Relaxed structures: amorphous SiO2/HfO2 with an oxide layer of 75% Mg and 25% In

Each slab has the added oxide between SiO2 below and HfO2 above. Learned potentials melted, quenched and relaxed it. DFT then relaxed only its middle, for up to 12 steps.

A slab (Hf24In2Mg6O105Si24), relaxed in r2SCAN:
161
Lattice="10.5 0 0 0 10.5 0 0 0 28" pbc="T T F"
O 4.016 4.548 5.175
O 9.2 5.596 5.247
O 1.372 5.433 5.294
O 5.059 8.904 5.256
O 6.581 5.103 5.381
O 3.246 7.139 5.354
O 7.426 7.683 5.42
O 5.934 2.507 5.539
O 7.062 10.428 5.493
O 8.515 2.015 5.642
O 2.529 9.743 5.633
O 0.161 3.307 5.815
Si 5.436 4.038 5.846
Si 2.9 5.617 5.762
Si 7.759 6.128 5.829
O 0.315 0.647 5.945
Si 3.629 8.592 5.926
Si 6.535 8.962 5.922
Si 0.003 4.905 5.968
Si 7.073 1.446 6.072
Si 9.963 1.967 6.345
Si 1.467 10.311 6.718
O 2.956 5.472 7.388
O 7.894 6.068 7.44
O 0.84 8.974 7.436
O 5.168 4.098 7.461
O 10.377 5.223 7.567
O 3.792 8.636 7.562
O 6.391 8.9 7.561
O 7.075 1.338 7.691
O 2.117 0.875 7.791
O 5.305 6.587 7.921
O 9.82 1.981 7.965
Si 4.356 5.309 8.186
O 4.625 1.343 8.27
Si 5.158 8.145 8.303
Si 9.157 5.873 8.42
Si 3.186 1.061 8.933
Si 6.09 1.324 8.932
O 8.971 4.441 9.252
Mg 1.055 9.149 9.284
Si 9.607 2.905 9.406
O 9.23 7.068 9.513
O 6.436 0.01 9.784
O 4.131 5.163 9.756
O 3.081 10.111 9.779
O 5.301 8.101 9.92
O 2.98 2.229 9.97
O 5.935 2.495 10.066
O 0.416 2.743 10.284
O 8.351 2.41 10.392
O 10.08 9.373 10.396
Mg 4.31 3.455 10.577
Si 6.179 9.269 10.726
Si 9.143 8.169 10.771
Si 7.103 3.189 11.074
O 7.533 8.537 11.12
O 6.522 4.673 11.179
Mg 5.162 6.066 11.153
O 2.624 8.295 11.447
Si 3.375 9.749 11.363
In 1.806 2.329 11.742
O 4.985 9.67 11.776
O 9.58 7.511 12.17
O 2.642 0.34 12.252
O 3.762 3.148 12.386
O 6.867 2.547 12.604
O 3.73 6.171 12.565
Si 2.668 7.365 12.824
O 1.224 3.941 13.082
O 9.402 2.598 13.212
O 1.228 6.808 13.309
Mg 5.046 2.213 13.491
Mg 3.104 4.502 13.684
Si 10.211 7.385 13.651
O 7.76 0.435 13.762
Si 7.991 2.015 13.777
Si 0.278 2.987 13.976
O 3.207 8.37 13.994
O 1.199 1.595 14.066
Mg 2.634 10.369 14.171
O 4.727 0.471 14.423
O 9.167 6.557 14.533
O 0.053 8.8 14.492
In 6.447 9.798 14.879
O 7.677 2.711 15.185
O 4.546 3.052 15.18
O 5.868 7.732 15.221
O 3.446 5.45 15.399
O 0.116 3.355 15.539
O 8.158 8.814 15.513
Hf 3.955 7.313 15.683
Si 9.676 9.329 15.782
O 2.588 0.453 16.01
Hf 7.698 6.733 15.993
O 9.957 0.425 16.124
Hf 4.35 1.355 16.303
Hf 1.075 1.737 16.259
O 6.425 5.075 16.308
O 2.71 8.362 16.724
O 5.936 0.075 16.81
O 8.986 5.293 16.809
Hf 4.522 4.365 16.899
O 2.796 2.876 16.959
Hf 7.753 3.576 17.033
O 9.896 8.822 17.295
O 5.888 2.759 17.45
O 4.49 6.393 17.595
O 7.258 7.343 17.882
O 8.267 1.729 17.981
O 0.834 1.518 18.241
Hf 9.703 0.078 18.378
Hf 6.449 0.939 18.508
O 4.214 1.157 18.492
O 0.896 6.795 18.521
Hf 9.966 5.445 18.568
Hf 2.237 8.168 18.575
Hf 2.679 2.372 18.907
O 4.037 4.008 18.949
O 0.801 4.113 19.038
O 8.055 4.404 18.996
Hf 5.71 7.156 18.952
O 7.823 9.948 19.047
O 4.348 8.625 19.102
O 0.957 9.594 19.101
O 2.598 0.505 20.65
O 6.101 0.504 20.648
O 2.599 5.753 20.638
O 6.101 5.754 20.637
O 9.599 5.753 20.637
O 9.598 0.505 20.652
O 2.599 3.224 20.837
O 6.097 3.225 20.838
O 9.598 3.226 20.839
O 2.599 8.479 20.842
O 6.098 8.478 20.841
O 9.599 8.478 20.843
Hf 0.849 4.339 21.119
Hf 4.348 4.338 21.121
Hf 7.847 4.34 21.12
Hf 0.849 9.593 21.134
Hf 4.35 9.591 21.132
Hf 7.849 9.592 21.133
Hf 2.599 1.756 22.232
Hf 6.098 1.754 22.231
Hf 9.597 1.757 22.233
Hf 2.598 7 22.224
Hf 6.098 7.001 22.224
Hf 9.598 6.999 22.224
O 0.85 0.459 22.609
O 4.353 0.457 22.606
O 7.847 0.459 22.608
O 0.849 2.901 22.649
O 7.846 2.901 22.65
O 0.848 5.705 22.594
O 4.35 5.704 22.594
O 7.851 5.706 22.594
O 4.347 2.899 22.652
O 0.849 8.145 22.653
O 4.347 8.145 22.654
O 7.846 8.146 22.653

A slab (Hf24In2Mg6O105Si24), relaxed in r2SCAN:
161
Lattice="10.5 0 0 0 10.5 0 0 0 28" pbc="T T F"
O 6.726 3.791 5.013
O 4.233 2.712 5.083
O 1.91 1.123 5.473
O 9.252 4.657 5.51
Si 5.255 3.833 5.699
O 4.84 5.424 5.677
O 0.233 6.815 5.827
O 0.331 9.541 5.848
Si 3.357 1.663 6
Si 7.985 3.82 6.041
O 4.16 0.255 6.227
O 8.543 8.26 6.302
O 8.288 2.269 6.36
Si 10.364 5.351 6.465
Si 10.164 8.204 6.462
Si 1.011 0.326 6.574
O 1.026 4.237 6.608
O 6.202 9.382 6.701
O 4.175 7.852 6.833
Si 4.406 6.244 7.043
Si 4.647 9.438 7.08
O 10.489 1.35 7.28
O 2.946 2.609 7.281
O 5.408 3.419 7.295
O 7.623 4.59 7.432
O 3.037 5.492 7.434
Si 7.622 9.087 7.355
Si 8.918 1.454 7.598
Si 2.288 4.052 7.609
O 8.337 10.475 7.692
O 1.908 10.267 7.799
O 9.9 5.67 7.997
O 10.433 8.205 8.076
Si 6.268 4.406 8.285
O 5.475 5.844 8.252
O 4.267 9.809 8.622
O 7.386 8.302 8.74
O 8.599 2.178 8.996
Si 10.288 6.881 9.003
O 1.786 4.015 9.137
Si 2.762 10.162 9.193
O 6.707 3.936 9.736
O 1.23 6.578 9.671
O 2.557 1.068 10.032
O 9.152 6.982 10.101
Si 8.089 3.144 10.154
Si 2.008 5.263 10.163
Si 7.689 7.691 10.258
O 2.405 9.038 10.344
O 9.291 4.156 10.529
O 3.512 5.327 10.606
O 6.498 6.792 10.742
O 0.449 2.315 11.337
Mg 5.3 5.504 11.283
Si 1.835 1.501 11.439
O 7.62 2.362 11.48
O 1.262 4.745 11.544
Si 10.429 3.824 11.636
O 8.041 8.63 11.593
O 5.254 3.659 11.974
Si 2.323 9.213 11.985
O 1.398 0.098 12.161
Mg 3.287 4.189 12.381
O 2.879 2.19 12.463
Si 6.527 2.903 12.566
O 3.815 9.499 12.603
O 1.471 8.288 12.991
O 9.81 4.048 13.085
O 4.34 5.952 13.059
O 8.401 6.362 13.131
Si 8.034 7.974 13.095
Mg 4.269 0.848 13.272
Mg 4.733 7.901 13.436
O 6.027 1.69 13.496
O 7.264 3.956 13.615
Si 8.606 4.893 13.809
O 6.6 8.223 13.833
O 9.035 8.786 14.133
In 0.383 9.711 14.104
O 2.589 4.518 14.301
Si 3.859 5.603 14.604
O 0.512 0.992 15.069
O 3.931 1.372 15.127
Mg 5.603 2.799 15.079
O 3.991 7.191 15.143
In 2.071 2.529 15.164
O 9.014 4.923 15.335
O 4.842 4.562 15.39
Mg 7.291 8.736 15.609
O 7.935 7.149 16.723
O 0.649 2.878 16.833
O 5.782 9.553 16.789
O 8.461 9.793 16.849
O 8.588 2.584 16.933
O 3.224 9.642 16.936
O 5.793 2.572 16.98
O 3.219 2.767 17.043
O 3.033 5.985 17.038
O 0.457 9.558 16.978
Hf 9.691 4.375 17.093
O 0.156 6.255 17.144
Hf 4.333 0.854 17.204
Hf 9.726 0.924 17.208
Hf 4.265 7.824 17.196
O 5.538 6.201 17.257
Hf 4.403 4.47 17.49
Hf 9.618 8.021 17.46
O 8.146 4.632 18.363
Hf 7.139 2.697 18.477
Hf 1.698 6.133 18.544
Hf 7.058 6.403 18.487
Hf 1.844 9.64 18.498
Hf 7.02 9.741 18.525
Hf 1.827 2.739 18.585
O 2.928 0.924 18.689
O 8.23 0.929 18.73
O 2.908 7.87 18.702
O 5.652 0.864 18.893
O 0.406 0.99 18.86
O 0.381 4.37 18.947
O 5.652 8.06 18.941
O 5.722 4.315 19.015
O 2.935 4.422 18.958
O 0.449 7.965 19.034
O 8.279 8.082 18.987
O 1.568 2.7 20.644
O 6.818 2.703 20.644
O 1.565 6.19 20.646
O 6.817 6.193 20.646
O 1.564 9.691 20.642
O 6.813 9.696 20.64
O 4.29 2.693 20.844
O 9.539 2.694 20.838
O 4.288 6.19 20.845
O 9.538 6.193 20.842
O 4.285 9.689 20.838
O 9.537 9.694 20.832
Hf 0.151 0.944 21.124
Hf 5.399 0.94 21.126
Hf 0.154 4.443 21.128
Hf 5.404 4.442 21.132
Hf 0.15 7.943 21.125
Hf 5.399 7.94 21.128
Hf 2.815 2.69 22.231
Hf 8.066 2.692 22.228
Hf 2.814 6.188 22.233
Hf 8.066 6.193 22.231
Hf 2.813 9.687 22.229
Hf 8.065 9.693 22.224
O 1.517 0.944 22.598
O 6.769 0.946 22.597
O 9.21 0.94 22.649
O 1.521 4.443 22.606
O 6.772 4.446 22.607
O 1.517 7.94 22.601
O 6.769 7.947 22.599
O 9.21 7.946 22.65
O 3.958 0.935 22.651
O 3.963 4.438 22.658
O 9.213 4.441 22.651
O 3.959 7.94 22.656

A slab (Hf24In2Mg6O105Si24), relaxed in r2SCAN:
161
Lattice="10.5 0 0 0 10.5 0 0 0 29" pbc="T T F"
O 2.177 1.953 5.256
O 4.917 3.121 5.518
O 10.025 1.533 5.674
O 7.594 2.522 5.77
O 1.139 9.95 5.776
O 7.888 10.375 5.903
Si 1.027 1.058 6.034
Si 3.613 2.255 6.029
O 4.228 0.771 6.203
Si 8.544 1.323 6.319
O 7.317 7.693 6.3
Si 6.32 3.353 6.355
O 6.665 4.953 6.362
O 0.892 7.412 6.514
O 9.104 5.886 6.635
O 3.289 8.769 6.654
Si 1.653 8.799 6.823
O 0.946 4.78 6.857
Si 7.544 6.204 6.942
Si 7.343 9.203 6.903
Si 0.102 6.146 7.164
Si 4.272 9.977 7.172
O 3.107 3.1 7.329
O 5.803 9.532 7.295
O 1.308 1.248 7.639
O 6.145 2.661 7.833
Si 2.081 4.221 7.864
O 8.712 1.345 7.963
O 3.034 5.487 8.22
O 8.376 9.32 8.183
O 1.35 9.315 8.364
O 7.179 6.339 8.521
O 3.615 0.023 8.557
O 10.498 6.438 8.744
Si 2.012 0.276 8.751
Si 8.544 0.18 9.087
O 1.228 3.619 9.119
O 5.283 4.797 9.229
O 4.52 7.382 9.296
Si 6.592 2.4 9.369
Si 4.029 5.898 9.414
O 7.525 3.721 9.639
Si 6.803 5.224 9.631
O 7.215 0.925 9.747
O 1.914 0.833 10.225
O 9.588 0.098 10.327
Si 0.434 6.756 10.294
O 5.351 2.351 10.535
O 1.846 7.438 10.527
Mg 3.863 8.602 10.55
Si 0.673 3.701 10.625
O 3.536 5.312 10.852
O 9.941 2.634 10.953
O 0.371 5.236 10.998
O 5.006 10.098 11.001
O 6.701 5.631 11.158
O 9.87 7.544 11.341
Mg 5.057 4.272 11.355
Si 4.997 1.034 11.574
Si 9.858 1.126 11.598
O 1.851 3.137 11.593
Si 2.075 1.549 11.676
Mg 2.581 6.413 12.12
O 3.542 1.378 12.262
O 3.95 7.798 12.336
O 0.778 0.883 12.412
O 6.673 8.146 12.724
O 8.773 0.808 12.777
O 5.996 1.337 12.856
Mg 7.073 6.154 12.941
Si 10.095 7.34 12.953
O 5.892 4.056 13.17
Mg 7.836 9.563 13.217
O 9.08 6.05 13.335
Si 5.166 8.009 13.323
O 1.089 6.995 13.374
O 3.006 5.125 13.634
Si 5.994 2.59 13.886
O 9.526 8.552 13.917
O 5.42 6.584 14.186
O 9.638 3.62 14.271
O 4.833 9.194 14.384
In 9.095 1.742 14.701
Si 9.197 5.089 14.693
Hf 4.478 4.921 14.763
O 4.666 2.776 14.859
Mg 1.724 5.969 14.884
O 7.155 2.381 14.974
O 7.489 9.41 15.26
O 7.745 5.411 15.357
O 10.415 5.681 15.621
O 9.943 0.395 15.973
Hf 9.207 9.053 15.995
Hf 5.564 9.47 16.141
O 3.147 5.529 16.205
In 5.382 2.347 16.785
O 4.123 0.084 16.895
O 6.599 0.653 16.885
O 5.514 4.553 17.079
O 5.656 7.77 17.25
Hf 7.157 5.774 17.292
O 8.69 7.391 17.326
O 3.436 2.72 17.509
O 1.058 7.483 17.466
Hf 10.415 5.74 17.698
O 8.665 4.749 17.874
Hf 3.315 4.666 17.986
O 8.743 9.841 17.994
O 1.559 10.091 18.112
O 1.406 4.642 18.249
Hf 3.17 0.859 18.477
Hf 10.39 0.596 18.712
Hf 7.13 0.597 18.777
O 5.332 1.738 18.922
O 8.69 1.865 18.857
O 1.429 1.956 18.889
Hf 5.111 7.902 19.231
Hf 1.587 8.296 19.154
O 3.647 6.331 19.318
Hf 8.623 8.125 19.289
O 3.552 9.123 19.31
O 6.917 6.512 19.35
O 10.233 6.611 19.527
O 6.766 9.194 19.507
O 10.35 9.225 19.747
O 3.433 3.849 20.192
O 6.877 3.847 20.352
O 10.372 3.839 20.419
O 3.363 1.311 20.574
O 10.353 1.298 20.65
O 6.954 1.363 20.693
Hf 1.606 2.834 20.761
Hf 5.178 2.788 20.789
Hf 8.638 2.859 20.809
O 1.628 7.275 21.205
O 5.13 7.274 21.2
O 8.642 7.271 21.204
Hf 3.4 5.74 21.402
Hf 6.905 5.738 21.402
Hf 10.4 5.737 21.404
O 8.649 4.748 21.909
O 1.649 4.752 21.901
O 5.15 4.754 21.899
O 1.633 9.845 21.882
O 5.138 9.847 21.87
O 8.633 9.841 21.885
Hf 3.38 0.446 22.419
Hf 6.881 0.446 22.43
Hf 10.379 0.444 22.429
O 1.639 1.782 22.584
O 5.137 1.782 22.586
O 8.64 1.778 22.602
Hf 1.636 8.177 23.011
Hf 5.136 8.182 23.005
Hf 8.639 8.174 23.012
O 3.389 6.927 23.143
O 6.89 6.929 23.14
O 10.39 6.923 23.149
O 3.392 9.368 23.722
O 6.879 9.367 23.731
O 10.385 9.364 23.73

A slab (Hf24In2Mg6O105Si24), relaxed in r2SCAN:
161
Lattice="10.5 0 0 0 10.5 0 0 0 28" pbc="T T F"
O 7.251 0.693 5.141
O 4.544 0.043 5.225
O 0.292 7.362 5.172
O 1.915 9.595 5.297
O 9.718 9.804 5.257
O 3.735 7.748 5.367
O 5.562 2.706 5.615
O 0.119 4.393 5.59
Si 0.486 8.895 5.742
Si 3.477 9.357 5.747
Si 5.759 1.071 5.779
Si 8.717 0.44 5.873
O 9.642 1.796 5.872
O 4.323 5.068 5.872
Si 0.344 5.976 6.069
Si 3.5 6.407 6.329
Si 5.507 4.121 6.487
O 1.92 6.02 6.546
Si 10.071 3.192 6.584
O 6.832 5.11 6.619
O 9.479 6.137 6.998
O 8.721 3.647 7.349
O 8.28 10.356 7.345
O 5.866 0.78 7.375
O 0.529 8.757 7.376
O 3.595 9.379 7.376
Si 8.234 5.179 7.486
O 0.654 3.058 7.8
O 4.152 6.838 7.756
O 6.113 8.684 7.761
O 5.189 3.599 7.995
Si 6.819 10.139 8.028
Si 4.563 8.34 8.18
O 0.574 0.648 8.372
Si 0.458 9.596 8.748
Si 1.017 2.044 8.959
O 7.97 5.59 9.009
O 2.602 1.995 9.153
Si 5.511 3.473 9.596
O 1.716 9.078 9.586
O 7.109 10.355 9.592
O 4.263 8.505 9.754
O 9.681 9.531 9.761
O 4.945 4.918 10.146
O 7.776 7.91 10.126
O 4.82 2.143 10.152
O 0.384 2.385 10.393
Si 8.351 6.423 10.353
Si 8.197 9.443 10.39
Si 3.373 1.626 10.514
O 6.847 3.243 10.601
Si 2.974 9.081 10.592
O 3.358 0.111 10.954
O 9.705 6.257 11.12
Si 5.573 5.634 11.438
O 7.213 5.81 11.399
O 2.707 2.482 11.767
Si 0.997 2.514 11.9
O 2.532 8.342 11.927
O 8.004 9.884 11.941
O 4.986 6.933 12.054
Si 6.611 3.083 12.241
O 0.495 3.875 12.54
O 5.692 4.496 12.656
Mg 0.226 5.764 12.681
O 0.612 1.323 12.858
O 5.53 2.081 12.909
In 3.203 6.778 13.03
O 7.918 3.448 13.088
O 3.018 4.77 13.089
Si 7.269 9.205 13.236
O 7.876 7.713 13.313
O 5.671 9.367 13.366
Hf 7.712 5.766 13.511
Hf 3.969 3.25 13.684
O 1.214 7.015 13.821
Mg 9.701 3.321 13.907
O 9.417 5.342 14.159
O 2.78 10.007 14.434
Mg 1.327 1.159 14.613
Hf 1.358 8.746 14.641
O 7.735 10.006 14.617
O 10.36 9.998 14.893
In 4.77 10.087 15.011
O 3.029 2.151 15.139
O 6.569 6.207 15.131
O 3.858 6.748 15.102
O 4.849 4.175 15.251
O 10.349 2.281 15.397
Si 5.067 5.728 15.488
Si 8.94 9.722 15.637
O 9 8.198 16.206
O 1.564 8.3 16.596
O 4.62 8.796 16.662
O 5.119 0.862 16.816
O 8.707 0.238 16.909
O 1.623 0.473 16.918
Mg 7.195 7.197 16.899
O 1.659 5.883 17.092
O 8.677 5.864 17.12
O 5.096 6.076 17.114
Hf 10.334 1.684 17.232
Hf 3.214 1.806 17.19
Hf 10.376 6.957 17.312
Hf 3.325 7.288 17.251
Mg 7.113 1.729 17.545
O 1.352 2.894 17.767
O 8.919 2.777 18.005
O 6.6 3.563 17.956
O 3.67 3.492 18.183
O 6.833 8.634 18.187
Hf 5.232 9.79 18.452
Hf 1.813 4.592 18.599
Hf 8.404 4.584 18.584
Hf 5.2 4.713 18.641
O 10.395 8.405 18.626
Hf 1.537 9.721 18.571
Mg 8.517 9.654 18.737
O 3.268 8.573 18.758
O 3.333 0.648 18.939
O 10.402 5.532 18.977
O 3.39 5.911 19.037
O 10.482 0.535 19.051
O 6.761 0.593 19.061
O 6.867 5.841 19.13
O 1.622 4.633 20.7
O 5.122 4.631 20.698
O 8.619 4.633 20.701
O 1.624 9.884 20.697
O 5.121 9.88 20.698
O 8.619 9.883 20.695
O 1.622 1.91 20.893
O 5.121 1.907 20.893
O 8.621 1.909 20.892
O 1.621 7.158 20.891
O 5.121 7.155 20.892
O 8.62 7.158 20.892
Hf 3.371 0.793 21.184
Hf 6.871 0.793 21.183
Hf 10.371 0.795 21.18
Hf 3.37 6.042 21.181
Hf 6.87 6.042 21.183
Hf 10.37 6.044 21.184
Hf 1.623 3.378 22.284
Hf 5.122 3.377 22.282
Hf 8.621 3.378 22.283
Hf 1.622 8.629 22.28
Hf 5.121 8.626 22.282
Hf 8.621 8.629 22.279
O 10.37 9.921 22.649
O 3.371 2.228 22.71
O 6.872 2.228 22.709
O 10.371 2.23 22.708
O 3.372 4.669 22.654
O 6.869 4.669 22.656
O 10.371 4.672 22.656
O 3.37 7.478 22.706
O 6.871 7.478 22.708
O 10.371 7.481 22.707
O 3.37 9.919 22.655
O 6.872 9.919 22.654

A slab (Hf24In2Mg6O105Si24), relaxed in r2SCAN:
161
Lattice="10.5 0 0 0 10.5 0 0 0 28" pbc="T T F"
O 6.674 5.241 5.16
O 9.338 4.465 5.301
O 5.724 2.921 5.405
O 8.583 6.984 5.39
O 5.652 0.36 5.534
O 3.814 4.537 5.615
O 0.122 8.522 5.632
O 7.84 9.416 5.628
O 0.932 2.723 5.677
Si 8.158 5.497 5.79
O 5.369 8.294 5.78
O 1.144 0.239 5.875
Si 5.435 4.437 5.859
O 3.397 1.702 5.968
O 3.029 6.829 5.997
Si 9.041 8.372 6.046
Si 5.002 1.686 6.15
Si 6.322 9.556 6.194
Si 0.051 3.935 6.255
Si 1.845 1.586 6.377
O 1.177 5.092 6.477
O 2.973 9.179 6.522
Si 1.333 9.261 6.479
Si 2.759 5.348 6.578
Si 4.019 7.942 6.612
O 5.596 4.886 7.421
O 8.157 5.403 7.418
O 9.838 3.473 7.65
O 5.412 1.902 7.696
O 8.956 8.503 7.668
O 6.14 9.698 7.812
O 1.737 1.59 7.997
O 4.577 7.365 8.049
O 0.969 8.95 8.035
O 3.217 5.222 8.161
Si 8.679 4.283 8.468
Si 4.744 5.787 8.474
O 9.903 0.354 8.73
Si 9.995 9.21 8.681
O 7.448 3.324 8.926
Si 6.142 2.376 9.064
Si 0.793 1.135 9.263
O 4.03 9.915 9.331
Si 5.661 9.937 9.357
O 9.227 5.312 9.59
O 6.39 0.921 9.747
O 5.34 5.819 9.935
O 9.838 8.185 9.951
O 5.229 3.218 10.126
O 1.603 0.043 10.193
O 0.305 2.402 10.154
Si 9.915 6.588 10.437
Si 3.029 9.87 10.647
O 0.904 6.133 10.709
O 6.194 9.191 10.686
Si 5.491 4.576 10.98
Mg 2.656 6.329 11.31
O 8.537 1.778 11.443
O 3.085 8.34 11.36
Mg 7.353 0.305 11.489
Si 9.897 2.53 11.529
O 3.787 0.317 11.705
O 6.927 4.662 11.692
O 8.872 6.585 11.741
O 9.573 4.14 12.01
O 4.241 4.881 11.953
Si 8.336 5.181 12.323
Mg 5.039 9.108 12.346
O 8.52 9.771 12.712
O 0.423 2.289 12.762
O 0.509 8.209 13.015
O 6.069 0.421 13.185
Mg 0.783 4.331 13.213
O 2.173 5.795 13.307
Si 9.794 9.159 13.491
In 4.031 0.919 13.666
O 3.167 2.829 13.893
O 8.181 5.276 13.942
Hf 2.286 7.907 13.887
O 3.643 9.332 13.903
Hf 3.997 4.707 14.008
O 6.146 8.36 14.006
O 0.108 10.402 14.213
O 4.234 6.719 14.357
Hf 7.236 10.001 14.536
In 9.836 1.899 14.566
O 7.972 2.726 14.637
O 5.838 4.3 14.606
O 9 8.591 14.841
O 0.585 3.624 15.048
Si 7.431 4.2 14.957
Si 5.378 7.536 15.158
O 1.775 8.624 15.678
O 3.368 0.953 15.777
Hf 2.163 2.667 15.753
O 8.634 0.403 15.871
O 3.25 4.446 15.95
O 6.477 6.922 16.159
Hf 10.416 9.63 16.23
O 6.168 10.365 16.191
O 0.644 1.266 16.269
O 4.451 8.134 16.385
O 7.739 4.661 16.53
Hf 3.304 9.74 16.789
O 9.997 7.898 17.085
Hf 8.3 6.813 17.283
Hf 7.569 0.312 17.592
O 1.991 2.928 17.855
Hf 3.238 4.664 17.921
O 1.645 9.898 17.878
O 1.634 5.741 18.014
O 7.416 8.665 17.95
O 7.304 2.172 18.175
O 4.827 3.387 18.198
Hf 5.59 7.757 18.165
O 9.587 10.404 18.153
Hf 0.673 1.273 18.295
Hf 6.661 4.015 18.336
Mg 0.224 4.428 18.34
Mg 0.77 7.381 18.409
O 6.944 6.11 18.591
O 4.401 9.442 18.56
O 9.884 2.698 18.707
O 9.568 5.996 18.669
O 4.318 6.201 18.652
O 0.473 0.874 20.303
O 5.722 0.866 20.299
O 0.467 4.383 20.3
O 5.716 4.369 20.294
O 0.475 7.888 20.311
O 5.723 7.864 20.302
O 3.192 0.873 20.496
O 8.442 0.873 20.499
O 3.186 4.372 20.487
O 8.439 4.378 20.494
O 3.193 7.875 20.499
O 8.445 7.877 20.506
Hf 4.303 2.623 20.776
Hf 9.552 2.628 20.78
Hf 4.307 6.121 20.777
Hf 9.557 6.127 20.79
Hf 4.308 9.623 20.782
Hf 9.561 9.627 20.794
Hf 1.719 0.876 21.888
Hf 6.968 0.871 21.887
Hf 1.719 4.376 21.883
Hf 6.964 4.372 21.882
Hf 1.724 7.877 21.894
Hf 6.97 7.87 21.89
O 0.418 2.635 22.254
O 2.862 2.627 22.306
O 5.667 2.622 22.253
O 8.11 2.624 22.305
O 0.426 6.131 22.264
O 2.869 6.122 22.305
O 5.671 6.115 22.256
O 8.114 6.12 22.315
O 0.424 9.635 22.274
O 2.868 9.628 22.311
O 5.673 9.619 22.26
O 8.114 9.624 22.317

A slab (Hf24In2Mg6O105Si24), relaxed in r2SCAN:
161
Lattice="10.5 0 0 0 10.5 0 0 0 28" pbc="T T F"
O 9.456 5.36 5.198
O 6.75 5.894 5.219
O 4.896 7.964 5.193
O 4.37 0.25 5.494
O 0.571 7.324 5.494
O 1.628 4.806 5.58
O 2.514 9.02 5.595
O 4.18 5.397 5.652
Si 5.356 6.507 5.812
O 3.513 2.834 5.939
Si 0.357 5.767 5.933
Si 4.083 9.208 5.918
O 0.042 10.028 5.948
O 6.089 2.103 5.96
Si 8.049 5.33 6.024
Si 1.043 8.726 6.154
Si 4.574 1.642 6.312
Si 3.06 4.377 6.252
O 7.927 3.803 6.533
O 8.487 1.21 6.729
Si 7.349 2.369 6.941
Si 9.803 0.37 7.152
O 8.207 6.273 7.345
O 5.62 6.753 7.395
O 4.476 9.098 7.499
O 0.142 5.611 7.554
O 1.114 8.47 7.746
O 4.504 1.344 7.916
O 0.369 1.413 7.856
O 2.906 4.525 7.876
Si 4.758 7.742 8.332
O 9.441 9.755 8.28
O 6.78 2.412 8.477
Si 9.351 6.058 8.459
O 3.315 7.041 8.499
Si 0.017 8.71 8.904
Si 2.973 5.573 9.138
Si 5.497 1.651 9.152
O 9.608 7.432 9.253
Si 0.686 1.788 9.431
O 1.037 3.337 9.383
O 9.351 4.901 9.562
O 5.604 8.126 9.647
O 1.501 5.74 9.895
O 6.008 0.276 9.993
O 1.882 0.951 10.097
Si 0.379 4.617 10.116
O 4.091 5.21 10.174
O 0.792 9.152 10.246
O 3.559 9.6 10.229
O 4.872 2.551 10.303
Si 5.136 9.427 10.506
O 9.989 1.722 10.62
Si 2.083 9.998 10.823
O 0.013 4.199 11.634
Mg 4.842 5.823 11.749
Mg 7.456 1.051 11.917
Si 4.817 2.911 11.889
Si 10.066 2.69 11.981
O 5.419 9.075 12.024
O 3.286 2.737 12.396
O 5.553 4.197 12.4
O 2.117 9.815 12.408
O 5.636 1.595 12.536
O 8.594 2.468 12.601
O 1.025 6.784 12.774
O 3.693 6.899 12.817
O 8.268 7.712 12.941
O 0.796 2.355 13.035
Mg 3.662 8.921 13.269
In 10.381 8.269 13.389
Mg 6.658 8.747 13.43
Si 2.225 3.126 13.537
Si 2.351 6.373 13.586
O 7.227 0.12 13.736
O 2.272 4.718 13.807
Si 5.751 0.871 14.041
O 7.973 5.184 13.974
O 10.05 10.062 14.132
Si 8.087 6.732 14.274
O 4.7 10.236 14.313
Mg 0.656 1.034 14.628
In 7.956 3.297 14.569
O 2.389 2.23 14.89
O 2.477 7.287 14.94
O 6.656 7.391 14.867
O 6.133 2.103 15.06
O 9.476 7.145 15.054
O 9.533 2.063 15.239
Mg 8.538 10.493 15.28
O 8.089 8.936 16.619
O 0.863 0.82 16.729
O 7.819 3.503 16.736
O 4.531 6.158 16.813
O 0.92 8.649 16.797
O 4.375 8.634 16.756
O 4.475 0.866 16.897
Hf 2.707 1.974 16.932
O 0.849 6.147 16.903
Hf 6.142 7.497 16.93
O 7.895 0.986 16.978
O 7.89 6.307 16.97
Hf 2.641 7.418 16.952
Hf 9.686 7.497 17.085
Hf 6.094 2.201 17.263
Hf 9.73 2.241 17.262
O 4.119 3.358 17.279
O 1.211 3.275 17.427
Hf 4.414 9.953 18.345
Hf 0.775 4.943 18.432
Hf 7.869 4.88 18.358
Hf 4.547 4.971 18.398
Hf 0.932 9.984 18.354
Hf 7.936 10.032 18.394
O 6.222 8.9 18.462
O 6.197 3.696 18.64
O 9.557 3.745 18.593
O 2.664 8.832 18.587
O 9.664 8.915 18.637
O 2.626 0.936 18.77
O 9.716 0.944 18.838
O 2.679 5.926 18.76
O 6.152 6.241 18.828
O 9.643 6.232 18.849
O 6.154 0.929 18.868
O 0.911 5.027 20.513
O 4.418 5.027 20.515
O 7.911 5.024 20.517
O 0.911 10.276 20.513
O 4.421 10.276 20.514
O 7.912 10.275 20.517
O 0.91 2.3 20.706
O 4.413 2.301 20.707
O 7.91 2.299 20.713
O 7.913 7.55 20.711
O 0.913 7.551 20.705
O 4.415 7.551 20.709
Hf 2.663 1.187 20.997
Hf 6.161 1.184 21.002
Hf 9.66 1.185 21
Hf 2.663 6.437 20.997
Hf 6.164 6.434 21.001
Hf 9.662 6.436 20.999
Hf 0.912 3.771 22.095
Hf 4.413 3.771 22.097
Hf 7.911 3.77 22.1
Hf 0.914 9.021 22.095
Hf 4.416 9.021 22.098
Hf 7.914 9.02 22.1
O 2.66 2.623 22.521
O 6.159 2.62 22.527
O 9.663 2.622 22.524
O 2.661 5.063 22.467
O 6.162 5.061 22.474
O 9.661 5.063 22.471
O 2.663 7.873 22.522
O 6.164 7.87 22.526
O 9.665 7.872 22.523
O 2.664 10.313 22.465
O 6.163 10.311 22.476
O 9.663 10.313 22.472
